Relaxed structures from a DFT study of these cases:
- an As dangling bond (backed by one As, one Ga and one In) with added Cl near the interface of Al2O3 on As-terminated In0.5Ga0.5As(001)
- an As dangling bond (backed by one As, one Ga and one In) near the interface of Al2O3 on As-terminated In0.5Ga0.5As(001)

They can include metastable forms and reference structures, such as a clean host or a free molecule. Learned potentials proposed many of the starting structures, and made any amorphous part.

A periodic cell (Al58As56ClGa24H3In24O81), relaxed in r2SCAN:
247
Lattice="11.849 0 0 0 11.7451 0 -0.5169 -0.4714 31.2563" pbc="T T T"
As 0.934 0.751 0.228
As 7.941 2.068 0.228
As 4.146 4.726 0.213
As 8.129 7.757 0.258
As 10.684 4.885 0.409
H 5.255 5.755 0.371
As 0.708 6.547 0.494
As 3.486 9.382 0.643
As 9.616 9.72 0.629
In -0.02 2.791 1.554
In 5.814 8.747 1.551
Ga 2.671 11.504 1.599
Ga 8.54 0.03 1.74
In 5.742 2.974 1.683
Ga 2.648 5.752 1.908
Ga 9.029 5.978 1.865
In 11.716 8.654 1.879
As 4.129 1.341 3.011
As 10.105 1.423 3.097
As 7.415 4.451 3.106
As 4.211 7.229 3.184
As 7.273 10.206 3.205
As 1.44 4.15 3.296
As 1.42 10.176 3.302
As 10.166 7.327 3.513
In 5.686 -0.037 4.637
Ga 8.72 2.872 4.569
Ga 2.877 2.767 4.671
In 5.75 5.761 4.687
Ga 2.837 8.688 4.671
In 11.615 11.67 4.66
In 11.752 5.688 4.776
Ga 8.681 8.798 4.761
As 1.449 1.343 6.122
As 7.351 1.41 6.074
As 4.155 10.201 6.141
As 4.2 4.25 6.156
As 10.049 4.275 6.153
As 1.486 7.237 6.162
As 7.316 7.277 6.156
As 10.067 10.232 6.194
Ga 2.791 -0.103 7.617
Ga 8.702 -0.034 7.592
In 5.799 2.826 7.639
In 11.708 2.831 7.592
Ga 2.837 5.761 7.589
Ga 8.704 5.805 7.593
In 11.695 8.711 7.606
In 5.753 8.756 7.64
As 1.438 4.344 9.046
As 4.17 1.368 9.089
As 10.09 1.386 9.059
As 7.359 4.351 9.091
As 4.179 7.224 9.067
As 10.065 7.264 9.076
As 1.438 10.18 9.087
As 7.367 10.24 9.079
In -0.164 -0.079 10.534
Ga 2.815 2.898 10.501
Ga 8.754 2.88 10.504
In 11.653 5.772 10.529
Ga 2.806 8.674 10.517
In 5.784 -0.07 10.585
In 5.759 5.802 10.593
Ga 8.72 8.768 10.554
As 1.419 1.475 11.934
As 7.388 1.476 11.998
As 10.104 4.276 12.029
As 1.401 7.23 11.982
As 7.357 7.292 12.042
As 4.211 10.107 11.959
As 10.113 10.216 12.034
As 4.156 4.317 12.059
Ga 2.829 -0.06 13.219
Ga 8.774 0.035 13.439
Ga 8.734 5.779 13.434
Ga 2.711 5.762 13.482
In -0.102 8.747 13.493
In -0.136 2.852 13.558
In 5.834 2.919 13.551
In 5.74 8.688 13.599
As 4.187 1.286 14.748
As 1.452 10.421 14.741
As 7.436 10.318 14.844
As 10.088 7.229 14.906
As 3.96 7.24 14.978
As 10.1 1.447 15.085
As 1.441 4.275 15.116
As 7.327 4.52 15.06
In 5.694 -0.138 16.341
Ga 8.824 8.867 16.283
Ga 2.843 9.09 16.276
Ga 2.847 2.541 16.381
In -0.127 -0.091 16.536
Ga 8.675 2.998 16.453
In 11.5 5.677 16.463
In 5.477 5.798 16.578
As 6.656 8.011 17.506
H 8.475 0.391 17.704
As 4.587 3.544 17.739
As 2.094 0.618 17.769
As 7.353 1.411 17.753
As 10.602 9.635 17.919
As 4.794 9.67 17.861
As 1.15 9.108 18.135
As 9.991 4.473 18.268
Cl 1.351 6.775 18.296
Al 3.01 3.86 19.45
O 9.508 -0.246 19.787
O 1.388 4.474 19.814
O 6.867 5.859 19.811
Al -0.191 3.645 19.89
Al 6.91 7.797 19.913
O -0.027 1.869 19.98
Al 8.624 5.675 19.981
Al 1.575 0.997 20.105
Al 7.45 1.702 20.196
O 6.918 9.547 20.241
O 4.431 0.288 20.321
O 8.77 7.444 20.402
Al 10.366 1.004 20.53
O 9.117 2.311 20.531
O 3.8 5.106 20.542
Al 8.27 10.631 20.567
Al 5.551 10.743 20.555
O 2.755 2.425 20.682
O 6.063 2.738 20.715
Al 4.488 1.877 20.83
O 7.038 0.127 20.919
Al 5.45 5.698 20.858
Al 2.091 5.797 20.983
O 5.425 7.462 21.068
O 1.14 -0.165 21.311
O 2.614 7.459 21.411
O 11.124 3.796 21.614
O 8.726 4.921 21.606
O 0.354 6.337 21.577
Al 9.833 8.206 21.668
O -0.323 8.845 21.857
O 9.114 9.831 21.9
Al 9.314 3.286 22.033
Al 4.116 8.262 22.005
O 4.699 9.98 21.999
O 10.482 0.698 22.302
O 6.223 5.09 22.392
Al 1.067 7.792 22.382
Al 0.646 10.347 22.381
O 4.404 2.613 22.531
Al 6.165 3.293 22.466
O 1.979 4.739 22.489
O 7.773 2.502 22.641
Al 0.18 4.944 22.622
Al 2.697 3.173 22.739
Al 7.906 5.864 22.92
O 9.27 7.123 22.992
O 1.922 9.338 23.037
Al 9.732 10.809 23.235
Al 11.396 1.818 23.343
O 1.223 2.398 23.309
Al 4.776 10.925 23.561
O 10.068 2.951 23.695
O 4.09 7.669 23.716
O 5.877 0.699 23.753
O 11.406 10.682 23.831
O 8.452 -0.024 24.01
Al 7.458 1.437 24.019
O 3.518 0.471 24.107
O 1.22 7.234 24.085
O 7.077 7.02 24.227
O 6.111 3.111 24.319
O 11.43 5.121 24.308
Al 4.62 1.898 24.433
O 8.297 4.816 24.379
O 6.117 9.952 24.356
O 9.046 9.394 24.546
O 3.207 3.263 24.618
Al 8.798 7.672 24.629
Al 2.569 8.51 24.559
Al 5.382 7.144 24.782
O 3.751 9.923 24.845
Al 9.942 4.262 24.903
O -0.043 1.367 25.02
Al 7.694 10.399 24.953
Al 6.671 4.588 25.112
Al 1.515 2.361 25.207
O 5.109 5.438 25.267
Al 0.815 6.011 25.32
Al -0.137 -0.323 25.403
Al 3.008 -0.338 25.664
O 7.89 1.624 25.808
Al 3.598 4.574 25.807
O 2.48 5.864 25.941
O 1.346 10.705 25.946
O 9.561 6.905 25.959
Al 5.3 9.806 25.98
O 0.968 3.667 26.23
O 2.448 1.267 26.274
O 4.928 1.933 26.259
O 5.317 8.048 26.314
O 2.221 8.394 26.319
O 10.306 -0.006 26.479
O 9.848 3.421 26.45
Al 9.52 1.626 26.597
O 7.087 10.219 26.589
Al 6.545 2.289 26.758
O 6.815 4.053 26.758
O 0.293 6.651 26.899
O 4.404 11.074 26.87
Al 10.589 7.493 27.233
O 11.137 9.196 27.258
Al 1.13 9.511 27.342
Al 3.488 1.995 27.532
O 3.502 3.815 27.45
Al 2.137 6.938 27.472
Al 1.091 3.623 27.973
Al 5.199 7.578 28.048
Al 10.608 10.768 27.983
O 3.827 6.487 28.25
Al 9.682 3.669 28.297
Al 7.671 9.979 28.252
O 9.37 1.892 28.369
O 6.887 1.976 28.422
Al 6.749 4.805 28.354
O 6.582 6.54 28.434
O 8.389 8.427 28.363
O 0.443 11.08 28.383
O 1.836 2.092 28.604
Al 4.738 11.178 28.636
O 11.342 4.063 28.684
O 1.675 5.248 28.704
O 1.764 8.4 28.663
O 9.033 11.074 28.712
O 8.456 4.87 28.771
O 10.334 6.718 28.832
O 4.692 9.119 28.777
O 4.439 1.297 28.899
Al 3.607 4.852 28.974
O 6.532 11.133 29.013
Al 8.435 6.826 29.094
Al 7.992 0.767 29.201
O 5.414 4.052 29.214
O 2.955 10.998 29.162
Al 1.535 0.422 29.337
Al -0.1 5.689 29.361
Al 3.048 9.24 29.579
Al 5.66 2.31 29.694
H 9.529 9.439 30.457

A periodic cell (Al58As56ClGa24H3In24O81), relaxed in HSE06:
247
Lattice="11.849 0 0 0 11.7451 0 -0.5169 -0.4714 31.2563" pbc="T T T"
As 0.925 0.742 0.228
As 7.958 2.086 0.244
As 4.157 4.713 0.204
As 8.119 7.746 0.269
As 10.65 4.829 0.381
H 5.259 5.742 0.402
As 0.658 6.494 0.472
As 9.598 9.693 0.645
As 3.462 9.35 0.656
In 5.795 8.726 1.549
In 11.803 2.763 1.557
Ga 2.654 11.482 1.601
Ga 8.526 0.007 1.738
In 5.719 2.941 1.675
Ga 9.008 5.931 1.847
Ga 2.62 5.721 1.878
In 11.698 8.604 1.863
As 4.114 1.309 3.005
As 10.09 1.389 3.097
As 7.385 4.413 3.096
As 4.19 7.191 3.16
As 7.252 10.178 3.196
As 1.415 4.124 3.28
As 1.389 10.134 3.283
As 10.145 7.284 3.494
Ga 8.691 2.832 4.56
Ga 2.809 8.642 4.649
In 11.588 11.618 4.649
In 5.658 11.664 4.628
Ga 2.846 2.728 4.659
In 5.716 5.719 4.669
Ga 8.654 8.75 4.746
In 11.72 5.646 4.759
As 1.417 1.295 6.106
As 7.321 1.364 6.059
As 4.174 4.207 6.142
As 10.027 4.23 6.138
As 1.452 7.19 6.14
As 7.282 7.228 6.139
As 4.129 10.152 6.121
As 10.044 10.181 6.18
Ga 8.67 -0.086 7.575
In 5.766 2.774 7.621
In 11.674 2.777 7.574
Ga 2.794 5.708 7.571
Ga 8.672 5.752 7.577
In 5.716 8.703 7.62
In 11.669 8.658 7.588
Ga 2.761 11.587 7.6
As 10.061 1.331 9.041
As 1.401 4.279 9.032
As 4.131 7.179 9.041
As 4.148 1.305 9.068
As 7.323 4.292 9.072
As 10.048 7.204 9.053
As 1.402 10.126 9.073
As 7.33 10.184 9.055
In 11.649 -0.137 10.516
Ga 2.778 2.817 10.479
Ga 8.717 2.817 10.491
In 5.694 5.735 10.545
In 11.619 5.704 10.514
Ga 2.765 8.62 10.512
Ga 8.691 8.707 10.516
In 5.759 -0.128 10.57
As 1.373 1.405 11.929
As 4.187 10.055 11.948
As 7.359 1.409 11.995
As 4.124 4.233 12.02
As 10.074 4.205 12.014
As 1.355 7.167 11.974
As 7.303 7.223 11.962
As 10.069 10.164 12.008
Ga 2.804 -0.115 13.218
Ga 2.666 5.66 13.439
Ga 8.643 5.699 13.363
Ga 8.757 -0.02 13.452
In 5.789 2.845 13.533
In 5.762 8.644 13.542
In -0.201 8.656 13.464
In -0.174 2.784 13.564
As 1.418 10.307 14.708
As 4.133 1.254 14.758
As 9.952 7.131 14.831
As 4.034 7.1 14.86
As 7.396 10.275 14.855
As 7.301 4.424 15.039
As 10.117 1.347 15.118
As 1.381 4.228 15.106
Ga 2.898 8.917 16.083
In 5.614 -0.2 16.334
Ga 8.737 8.762 16.27
Ga 2.776 2.51 16.398
In 11.457 5.694 16.427
Ga 8.672 2.921 16.453
In -0.069 -0.209 16.558
In 5.491 5.719 16.566
As 0.695 8 17.143
As 6.548 7.978 17.496
H 8.423 0.315 17.726
As 4.549 3.508 17.741
As 2.131 0.551 17.773
As 7.308 1.345 17.762
As 10.662 9.451 17.794
As 4.632 9.6 17.784
As 9.969 4.481 18.251
Cl 1.646 7.755 19.155
Al 2.998 3.947 19.447
O 9.614 -0.276 19.736
O 1.382 4.61 19.754
O 6.867 5.917 19.827
Al -0.174 3.711 19.869
Al 6.904 7.85 19.907
O -0.011 1.926 19.96
Al 8.622 5.72 19.977
Al 1.567 1.026 20.083
Al 7.46 1.734 20.199
O 6.926 9.624 20.188
O 4.541 0.333 20.329
O 8.776 7.493 20.396
Al 10.395 1.024 20.503
O 9.131 2.315 20.52
O 3.807 5.181 20.528
Al 8.337 10.658 20.522
O 2.754 2.471 20.638
O 6.089 2.779 20.709
Al 5.649 10.828 20.692
Al 4.496 1.946 20.773
Al 5.455 5.76 20.875
O 7.147 0.162 20.977
Al 2.089 5.886 20.987
O 5.457 7.524 21.111
O 1.141 -0.139 21.298
O 11.139 3.848 21.591
O 8.736 4.95 21.596
O 0.365 6.392 21.647
O 2.675 7.465 21.61
Al 9.849 8.234 21.676
O -0.313 8.878 21.908
O 9.132 9.862 21.884
Al 9.336 3.313 22.011
Al 4.173 8.304 22.091
O 4.748 10.033 22.061
O 10.501 0.729 22.279
O 6.236 5.127 22.396
Al 0.649 10.388 22.395
O 4.411 2.652 22.5
Al 6.176 3.327 22.46
O 1.987 4.756 22.454
Al 1.079 7.829 22.472
O 7.791 2.548 22.642
Al 0.201 4.963 22.631
Al 2.715 3.21 22.734
Al 7.921 5.882 22.922
O 9.256 7.158 22.989
O 1.912 9.396 23.1
Al 9.734 10.835 23.234
Al 11.421 1.833 23.332
O 1.244 2.432 23.306
Al 4.793 10.979 23.619
O 10.099 2.978 23.669
O 5.893 0.749 23.76
O 4.134 7.74 23.798
O 11.405 10.745 23.842
O 8.472 0.016 24.022
Al 7.478 1.478 24.016
O 3.542 0.518 24.137
O 1.232 7.28 24.164
O 6.117 3.159 24.311
O -0.392 5.139 24.325
O 7.092 7.022 24.272
Al 4.639 1.948 24.44
O 8.325 4.839 24.379
O 6.132 10.011 24.402
O 9.041 9.429 24.528
O 3.227 3.31 24.611
Al 8.806 7.705 24.631
Al 2.584 8.561 24.606
Al 5.409 7.179 24.847
Al 9.967 4.269 24.891
O 3.768 9.977 24.887
O -0.013 1.409 25.016
Al 7.715 10.448 24.977
Al 6.688 4.634 25.106
Al 1.538 2.403 25.204
O 5.122 5.472 25.296
Al -0.118 -0.274 25.415
Al 0.832 6.025 25.367
Al 3.024 -0.288 25.693
O 7.902 1.665 25.808
Al 3.608 4.609 25.823
O 2.504 5.909 25.977
O 9.593 6.979 25.961
Al 5.322 9.854 26.022
O 1.361 10.75 25.965
O 1.011 3.72 26.227
O 2.464 1.318 26.285
O 4.944 1.986 26.264
O 9.872 3.445 26.446
O 5.35 8.099 26.363
O 2.242 8.446 26.36
O 10.334 0.049 26.497
Al 9.525 1.666 26.611
O 7.116 10.269 26.614
Al 6.562 2.335 26.76
O 6.838 4.095 26.752
O 4.422 11.125 26.9
O 0.313 6.68 26.95
Al 10.606 7.545 27.245
O 11.155 9.245 27.279
Al 1.144 9.558 27.369
Al 3.508 2.034 27.544
O 3.513 3.851 27.465
Al 2.168 6.988 27.499
Al 1.133 3.664 27.974
Al 10.632 10.82 27.999
Al 5.222 7.622 28.091
Al 9.706 3.71 28.305
Al 6.772 4.842 28.35
O 3.849 6.532 28.284
Al 7.691 10.026 28.275
O 9.382 1.938 28.378
O 6.903 2.016 28.422
O 6.599 6.574 28.448
O 8.388 8.471 28.396
O 0.469 11.119 28.394
O 1.855 2.127 28.615
O 11.371 4.112 28.658
O 1.707 5.283 28.716
O 1.779 8.445 28.687
O 9.055 11.12 28.723
Al 4.756 11.221 28.664
O 8.477 4.912 28.757
O 10.338 6.764 28.834
O 4.711 9.165 28.811
O 4.458 1.34 28.911
Al 3.63 4.888 28.985
O 6.551 11.176 29.032
Al 8.444 6.863 29.103
Al 8.005 0.81 29.211
O 5.439 4.093 29.215
O 2.982 11.041 29.201
Al -0.071 5.745 29.31
Al 1.556 0.46 29.358
Al 3.064 9.28 29.605
Al 5.681 2.354 29.698
H 9.488 9.433 30.47

A periodic cell (Al58As56ClGa24H3In24O81, charge -1, net moment 1 μB), relaxed in HSE06:
247
Lattice="11.849 0 0 0 11.7451 0 -0.5169 -0.4714 31.2563" pbc="T T T"
As 0.916 0.725 0.231
As 7.96 2.088 0.19
As 4.177 4.735 0.207
As 8.122 7.758 0.266
As 10.664 4.858 0.408
H 5.276 5.769 0.394
As 0.677 6.516 0.49
As 3.456 9.342 0.649
As 9.602 9.71 0.63
In 5.797 8.74 1.546
In 11.815 2.77 1.55
In 5.743 2.949 1.648
Ga 2.658 11.48 1.6
Ga 8.529 0.026 1.718
Ga 2.639 5.741 1.885
Ga 9.017 5.954 1.865
In 11.706 8.63 1.862
As 4.126 1.326 2.996
As 10.09 1.405 3.093
As 7.391 4.422 3.1
As 4.201 7.21 3.176
As 7.257 10.198 3.191
As 1.426 4.137 3.279
As 1.397 10.146 3.299
As 10.155 7.315 3.504
In 5.664 -0.062 4.629
Ga 8.699 2.847 4.569
Ga 2.858 2.745 4.659
In 5.726 5.731 4.68
Ga 2.816 8.655 4.671
In 11.591 11.64 4.655
In 11.731 5.664 4.76
Ga 8.658 8.777 4.754
As 1.421 1.321 6.111
As 7.325 1.381 6.072
As 10.039 4.251 6.147
As 7.29 7.249 6.148
As 4.139 10.173 6.135
As 4.179 4.223 6.154
As 1.457 7.201 6.163
As 10.047 10.204 6.194
Ga 8.673 -0.067 7.598
In 5.77 2.792 7.638
In 11.685 2.802 7.596
Ga 2.803 5.72 7.6
Ga 8.686 5.776 7.59
In 5.727 8.721 7.64
In 11.671 8.678 7.607
Ga 2.764 11.614 7.608
As 4.149 1.326 9.088
As 10.07 1.352 9.06
As 1.411 4.293 9.072
As 7.331 4.316 9.078
As 4.141 7.199 9.065
As 10.052 7.228 9.077
As 1.406 10.158 9.081
As 7.335 10.205 9.085
In 11.652 -0.117 10.548
Ga 2.786 2.824 10.532
Ga 8.721 2.843 10.505
In 11.636 5.743 10.548
Ga 2.768 8.656 10.525
In 5.747 -0.112 10.598
In 5.713 5.754 10.571
Ga 8.701 8.732 10.559
As 1.385 1.395 11.986
As 7.352 1.433 12.003
As 10.077 4.232 12.021
As 1.357 7.24 11.994
As 7.299 7.255 11.998
As 4.179 10.075 11.988
As 4.141 4.26 12.051
As 10.089 10.183 12.051
Ga 2.78 -0.147 13.316
Ga 2.697 5.744 13.436
Ga 8.664 5.737 13.386
Ga 8.743 0.004 13.463
In -0.175 2.811 13.575
In 5.8 2.857 13.573
In -0.184 8.695 13.565
In 5.745 8.663 13.598
As 4.137 1.244 14.802
As 9.978 7.142 14.864
As 4.011 7.161 14.937
As 1.484 10.247 14.882
As 7.409 10.28 14.882
As 1.348 4.372 15.025
As 7.324 4.452 15.038
As 10.109 1.367 15.105
Ga 2.82 2.774 16.217
Ga 8.824 8.802 16.301
In 5.634 -0.217 16.382
Ga 2.692 8.692 16.408
Ga 8.733 2.997 16.471
In -0.213 5.964 16.521
In -0.18 11.451 16.538
In 5.524 5.76 16.56
As 6.606 7.984 17.525
H 8.407 0.38 17.686
As 1.685 1.214 17.735
As 7.297 1.416 17.698
As 4.574 3.549 17.694
As 0.857 7.87 17.904
As 10.7 9.403 17.913
As 4.704 9.579 17.891
As 10.053 4.516 18.179
Al 3.024 3.914 19.437
O 9.48 11.445 19.647
Al -0.143 3.677 19.827
O 1.423 4.595 19.762
O 6.907 5.85 19.814
O -0.045 1.836 19.948
Al 6.928 7.78 19.932
Al 8.673 5.659 19.956
Al 7.402 1.714 20.128
Cl 1.421 10.493 20.061
O 6.889 9.539 20.205
O 4.389 0.314 20.347
Al 1.553 1.013 20.358
Al 10.271 1.011 20.361
O 9.067 2.317 20.438
O 8.775 7.434 20.417
O 3.853 5.162 20.472
Al 8.242 10.619 20.483
Al 5.514 10.742 20.513
O 2.759 2.477 20.708
O 6.055 2.741 20.726
O 7.018 0.126 20.832
Al 4.479 1.901 20.864
Al 5.496 5.693 20.859
Al 2.141 5.861 21.012
O 5.461 7.449 21.114
O 2.614 7.536 21.406
O 11.199 3.766 21.533
O 8.809 4.845 21.545
O 0.436 6.245 21.704
Al 9.774 8.221 21.729
O 11.467 8.821 21.89
O 9.052 9.859 21.87
Al 9.413 3.2 22.003
Al 4.132 8.276 22.011
O 4.704 10.001 21.994
O 1.029 0.529 22.073
O 10.35 0.691 22.13
Al 0.674 10.462 22.329
O 6.298 5.061 22.374
Al 1.025 7.809 22.396
Al 6.228 3.266 22.491
O 2.253 4.886 22.508
O 7.832 2.465 22.64
O 4.443 2.633 22.56
Al 0.394 4.715 22.686
Al 2.796 3.291 22.816
Al 8.002 5.719 22.865
Al -0.156 1.653 23.037
O 9.121 7.116 23.007
O 1.891 9.414 23.026
Al 9.73 10.976 23.046
O 1.126 2.921 23.309
O 10.246 2.811 23.607
Al 4.792 10.954 23.557
O 4.08 7.705 23.729
O 5.915 0.73 23.757
O 11.31 10.671 23.752
O 8.467 -0.088 24.031
Al 7.521 1.408 24.02
O 3.562 0.516 24.123
O 1.196 7.354 24.129
O 6.159 3.179 24.34
O 8.433 4.713 24.305
O -0.347 5.112 24.318
O 6.101 9.952 24.342
Al 4.675 1.928 24.456
O 7.019 6.699 24.47
Al 2.539 8.592 24.551
O 0.274 1.225 24.726
O 3.219 3.242 24.656
Al 8.736 7.52 24.719
O 8.944 9.214 24.651
Al 10.068 4.12 24.803
Al 5.287 7.1 24.843
O 3.749 9.966 24.834
Al 7.699 10.317 24.933
Al 6.718 4.773 25.047
Al 1.54 2.38 25.214
Al -0.096 -0.345 25.287
O 5.01 5.41 25.296
Al 0.761 6.13 25.318
Al 3.012 -0.305 25.661
O 7.921 1.641 25.79
Al 3.542 4.571 25.843
O 1.357 10.677 25.909
O 2.396 5.838 25.96
O 9.576 6.838 26.036
Al 5.291 9.822 25.97
O 2.47 1.27 26.311
O 4.955 1.978 26.27
O 0.943 3.564 26.307
O 5.286 8.068 26.33
O 2.259 8.404 26.325
O 10.448 0.124 26.43
O 9.905 3.396 26.411
Al 9.522 1.649 26.599
O 7.056 10.226 26.574
Al 6.58 2.408 26.67
O 6.866 4.165 26.698
O 0.291 6.716 26.945
O 4.397 11.077 26.878
O 11.143 9.244 27.238
Al 10.566 7.545 27.267
Al 1.143 9.518 27.327
Al 3.511 2 27.545
O 3.481 3.817 27.481
Al 2.14 6.958 27.469
Al 10.665 10.843 27.919
Al 1.108 3.604 28.022
Al 5.195 7.604 28.062
Al 9.7 3.71 28.246
O 3.827 6.501 28.248
Al 7.701 10.006 28.205
O 6.909 2.037 28.343
Al 6.772 4.856 28.313
O 9.379 1.935 28.362
O 6.592 6.588 28.444
O 8.428 8.459 28.361
O 0.493 11.089 28.378
O 9.06 11.129 28.597
Al 4.766 11.196 28.633
O 1.869 2.091 28.667
O 11.345 4.092 28.693
O 8.477 4.91 28.742
O 1.684 5.252 28.731
O 1.784 8.43 28.661
O 4.712 9.139 28.808
O 4.478 1.312 28.9
O 10.346 6.764 28.87
Al 3.613 4.87 28.976
O 6.572 11.163 28.989
Al 7.994 0.807 29.129
Al 8.449 6.855 29.091
O 5.442 4.092 29.183
O 3.002 11.025 29.214
Al -0.081 5.724 29.33
Al 1.565 0.422 29.357
Al 5.707 2.349 29.631
Al 3.062 9.263 29.588
H 9.482 9.454 30.451

A periodic cell (Al58As56ClGa24H3In24O81, charge -2), relaxed in HSE06:
247
Lattice="11.849 0 0 0 11.7451 0 -0.5169 -0.4714 31.2563" pbc="T T T"
As 0.918 0.732 0.23
As 7.956 2.093 0.172
As 4.177 4.74 0.202
As 8.125 7.763 0.263
As 10.671 4.866 0.403
H 5.274 5.777 0.383
As 0.682 6.524 0.478
As 3.459 9.35 0.649
As 9.607 9.716 0.625
In 5.8 8.744 1.548
In 11.819 2.778 1.551
In 5.747 2.959 1.64
Ga 2.661 11.49 1.6
Ga 8.531 0.034 1.712
Ga 2.642 5.747 1.88
Ga 9.023 5.961 1.862
In 11.711 8.635 1.857
As 4.132 1.335 2.994
As 10.092 1.412 3.092
As 7.395 4.43 3.096
As 4.204 7.215 3.177
As 7.261 10.207 3.189
As 1.431 4.146 3.28
As 1.399 10.155 3.298
As 10.159 7.322 3.502
In 5.67 -0.052 4.632
Ga 8.703 2.856 4.572
Ga 2.864 2.752 4.662
In 5.732 5.739 4.684
Ga 2.82 8.664 4.673
In 11.595 11.648 4.659
In 11.736 5.674 4.765
Ga 8.664 8.785 4.757
As 1.429 1.327 6.114
As 7.329 1.391 6.074
As 10.044 4.258 6.148
As 4.144 10.183 6.136
As 4.186 4.229 6.156
As 1.462 7.211 6.165
As 7.296 7.257 6.151
As 10.053 10.21 6.197
Ga 8.68 -0.058 7.604
In 11.692 2.811 7.602
Ga 2.808 5.728 7.606
Ga 8.691 5.784 7.601
In 5.733 8.733 7.647
In 11.678 8.687 7.621
Ga 2.772 11.62 7.623
In 5.776 2.8 7.652
As 4.158 1.332 9.1
As 10.078 1.36 9.061
As 1.417 4.302 9.073
As 7.338 4.325 9.089
As 4.146 7.209 9.064
As 10.059 7.234 9.087
As 1.413 10.164 9.094
As 7.341 10.216 9.087
Ga 2.789 2.833 10.546
Ga 8.735 2.85 10.52
Ga 2.776 8.656 10.546
In 5.765 -0.101 10.621
In 11.658 -0.105 10.565
In 11.645 5.747 10.567
In 5.717 5.771 10.581
Ga 8.707 8.745 10.572
As 1.388 1.408 11.997
As 7.379 1.439 12.019
As 10.091 4.234 12.038
As 1.368 7.233 12.014
As 7.306 7.267 12.005
As 4.192 10.079 11.992
As 4.145 4.277 12.052
As 10.092 10.194 12.059
Ga 2.795 -0.139 13.327
Ga 8.672 5.746 13.399
Ga 8.77 0.017 13.511
Ga 2.7 5.731 13.481
In -0.166 2.816 13.619
In 5.81 2.872 13.569
In -0.175 8.709 13.574
In 5.756 8.676 13.62
As 4.131 1.296 14.78
As 9.98 7.16 14.866
As 1.469 10.271 14.874
As 7.4 10.306 14.906
As 7.328 4.463 15.042
As 4.02 7.171 14.952
As 1.373 4.341 15.086
As 10.159 1.351 15.166
Ga 8.841 8.836 16.311
In 5.573 -0.176 16.378
Ga 2.775 2.671 16.35
Ga 2.687 8.729 16.401
Ga 8.748 3 16.461
In -0.204 5.972 16.513
In 5.529 5.771 16.588
In -0.011 -0.216 16.685
As 6.609 8.004 17.53
H 8.383 0.371 17.663
As 7.287 1.423 17.672
As 4.591 3.55 17.711
As 2.127 0.857 17.831
As 0.868 7.876 17.893
As 10.72 9.422 17.91
As 4.696 9.619 17.893
As 10.052 4.531 18.172
Al 3.022 3.908 19.436
O 9.469 11.441 19.638
Al -0.141 3.67 19.806
O 1.422 4.596 19.756
O 6.908 5.841 19.818
O -0.066 1.841 19.904
Al 8.675 5.657 19.949
Al 6.923 7.772 19.933
Al 7.388 1.713 20.094
Cl 1.346 10.405 20.107
O 6.879 9.529 20.219
Al 1.539 1.009 20.281
Al 10.26 1.024 20.317
O 4.375 0.314 20.414
O 9.047 2.321 20.415
O 8.763 7.428 20.433
O 3.849 5.168 20.472
Al 8.229 10.615 20.468
Al 5.495 10.734 20.5
O 6.063 2.746 20.727
O 7.008 0.125 20.805
O 2.761 2.526 20.785
Al 4.479 1.915 20.866
Al 5.495 5.68 20.857
Al 2.138 5.859 21.01
O 5.458 7.435 21.119
O 2.603 7.534 21.416
O 11.207 3.743 21.525
O 8.821 4.832 21.537
O 0.431 6.233 21.703
Al 9.751 8.222 21.745
O 11.437 8.793 21.92
O 9.04 9.87 21.87
O 1.019 0.542 22.032
Al 9.418 3.178 21.989
Al 4.128 8.261 22.01
O 4.696 9.982 21.991
O 10.334 0.733 22.099
Al 0.676 10.465 22.305
O 6.306 5.055 22.379
Al 1.007 7.8 22.401
Al 6.241 3.257 22.493
O 2.255 4.886 22.508
O 7.84 2.453 22.646
O 4.469 2.632 22.574
Al 2.79 3.266 22.734
Al 0.398 4.704 22.679
Al 8.01 5.701 22.847
Al -0.146 1.665 23
O 9.092 7.113 23.019
O 1.867 9.412 23.041
Al 9.731 11.026 22.996
O 1.127 2.928 23.297
Al 4.786 10.948 23.542
O 10.247 2.813 23.604
O 4.07 7.699 23.734
O 11.294 10.693 23.72
O 5.914 0.719 23.764
O 8.467 -0.107 24.025
Al 7.519 1.393 24.017
O 3.556 0.51 24.11
O 1.191 7.344 24.135
O 8.432 4.717 24.301
O -0.349 5.107 24.313
O 6.094 9.94 24.333
Al 4.666 1.929 24.436
O 6.172 3.171 24.352
O 7.001 6.685 24.507
Al 2.529 8.588 24.544
O 3.211 3.232 24.634
O 0.279 1.227 24.697
Al 8.715 7.484 24.742
O 8.926 9.172 24.717
Al 10.065 4.12 24.792
O 3.741 9.963 24.829
Al 5.27 7.092 24.853
Al 7.694 10.297 24.924
Al 6.713 4.78 25.039
Al 1.544 2.386 25.182
Al -0.101 -0.338 25.257
O 4.995 5.398 25.295
Al 0.76 6.114 25.316
Al 3.001 -0.307 25.645
O 7.923 1.631 25.784
Al 3.527 4.555 25.822
O 1.341 10.676 25.899
O 2.397 5.836 25.963
O 9.576 6.794 26.048
Al 5.279 9.823 25.958
O 2.459 1.268 26.297
O 4.946 1.974 26.258
O 0.947 3.565 26.29
O 5.27 8.069 26.334
O 2.252 8.406 26.322
O 10.453 0.127 26.416
O 9.903 3.395 26.402
Al 9.523 1.648 26.587
Al 6.574 2.413 26.64
O 7.035 10.237 26.567
O 6.866 4.169 26.691
O 4.38 11.073 26.874
O 0.292 6.704 26.951
O 11.137 9.234 27.233
Al 10.567 7.533 27.258
Al 1.135 9.517 27.318
Al 3.507 1.994 27.524
O 3.473 3.811 27.471
Al 2.142 6.961 27.461
Al 10.658 10.837 27.898
Al 1.106 3.599 28.006
Al 5.189 7.605 28.062
Al 9.695 3.712 28.229
Al 7.689 10.009 28.19
O 6.902 2.035 28.318
Al 6.767 4.854 28.305
O 3.821 6.503 28.252
O 9.375 1.936 28.351
O 6.584 6.585 28.444
O 8.409 8.46 28.359
O 0.482 11.082 28.375
O 9.053 11.129 28.576
Al 4.758 11.195 28.624
O 1.858 2.084 28.655
O 11.341 4.092 28.678
O 8.472 4.909 28.739
O 1.683 5.238 28.731
O 1.779 8.43 28.657
O 4.706 9.139 28.812
O 4.469 1.31 28.889
O 10.341 6.766 28.868
Al 3.604 4.864 28.963
O 6.564 11.165 28.983
Al 7.988 0.809 29.107
Al 8.443 6.855 29.083
O 5.437 4.089 29.173
O 2.994 11.024 29.212
Al 1.557 0.42 29.347
Al -0.081 5.723 29.313
Al 5.703 2.345 29.609
Al 3.055 9.263 29.585
H 9.485 9.459 30.445
